Relaxed crystal structures

Cd3N2 (R-3c), relaxed in r2SCAN:
{"group": "R-3c", "cell": {"a": 5.822, "c": 15.941}, "sites": [["N", "12c", 0, 0, 0.353], ["Cd", "18e", 0.3095, 0, 0.25]]}

GeSiC2 (I-42d), relaxed in r2SCAN:
{"group": "I-42d", "cell": {"a": 4.462, "c": 8.917}, "sites": [["Ge", "4a", 0, 0, 0], ["Si", "4b", 0, 0, 0.5], ["C", "8d", 0.2676, 0.25, 0.125]]}

PbSiN2 (I-42d), relaxed in r2SCAN:
{"group": "I-42d", "cell": {"a": 5.387, "c": 7.482}, "sites": [["Pb", "4a", 0, 0, 0], ["Si", "4b", 0, 0, 0.5], ["N", "8d", 0.3892, 0.25, 0.125]]}
